Relaxed point defects in CdZn4Te4Se (Imm2)

Each is one defect in a periodic cell, named by the atoms that it adds and removes. Nearby atoms may have rearranged, and its site needn't be the most stable one. Unless it was free, the lattice is the bulk crystal's, which may come from another functional.

One interstitial Zn atom (Cd8Se8Te32Zn33), relaxed in r2SCAN+rVV10 with the lattice free:
81
Lattice="-8.6233 0 -6.1093 -8.6233 0 6.1093 0 21.4927 18.3279" pbc="T T T"
Cd -12.935 0 -0.006
Cd -4.312 0 -0.006
Zn -8.623 4.331 0.203
Te -12.936 2.206 1.732
Te -8.623 2.193 1.735
Te -4.311 2.206 1.732
Te -8.623 6.473 1.734
Zn -15.094 2.059 3.234
Zn -10.78 2.08 3.239
Zn -6.467 2.08 3.239
Zn -2.153 2.059 3.234
Zn -10.792 6.358 3.242
Zn -6.454 6.358 3.242
Se -10.781 0.009 4.551
Se -6.466 0.009 4.551
Te -15.097 4.2 4.791
Te -10.773 4.232 4.786
Te -6.473 4.232 4.786
Te -2.149 4.2 4.791
Te -10.785 8.509 4.755
Te -6.462 8.509 4.755
Cd -8.623 0.008 6.096
Zn -8.623 8.647 6.23
Zn -8.623 12.846 6.23
Zn -12.934 4.341 6.295
Zn -4.313 4.341 6.295
Zn -8.623 4.37 6.319
Zn -12.887 8.632 6.324
Zn -4.36 8.632 6.324
Se -8.623 10.746 7.465
Se -12.919 10.746 7.593
Se -4.328 10.746 7.593
Te -8.623 2.212 7.836
Te -12.921 6.467 7.841
Te -8.623 6.516 7.842
Te -4.326 6.467 7.841
Te -8.623 14.977 7.842
Cd -10.767 10.746 9.138
Cd -6.48 10.746 9.138
Cd -15.064 10.746 9.169
Cd -2.182 10.746 9.169
Zn -10.78 6.325 9.364
Zn -6.466 6.325 9.364
Zn -10.78 15.168 9.364
Zn -6.466 15.168 9.364
Zn -8.623 10.746 10.8
Te -10.856 8.454 10.91
Te -6.39 8.454 10.91
Te -15.085 12.983 10.865
Te -10.856 13.039 10.91
Te -6.39 13.039 10.91
Te -2.161 12.983 10.865
Te -10.773 17.292 10.9
Te -6.474 17.292 10.9
Zn -8.623 8.603 12.395
Zn -12.983 12.86 12.433
Zn -8.623 12.889 12.395
Zn -4.264 12.86 12.433
Zn -12.936 17.152 12.404
Zn -8.623 17.161 12.422
Zn -4.311 17.152 12.404
Se -8.623 10.746 13.746
Te -12.949 15.026 13.95
Te -8.623 15.02 13.952
Te -4.298 15.026 13.95
Te -12.936 19.287 13.95
Te -8.623 19.3 13.953
Te -4.311 19.287 13.95
Zn -10.792 15.134 15.461
Zn -6.454 15.134 15.461
Zn -15.094 19.434 15.452
Zn -10.78 19.413 15.458
Zn -6.467 19.413 15.458
Zn -2.153 19.434 15.452
Se -10.781 21.484 16.769
Se -6.466 21.484 16.769
Te -10.773 17.261 17.004
Te -6.473 17.261 17.004
Cd -8.623 21.485 18.315
Zn -8.623 17.123 18.538
Te -8.623 19.281 20.054
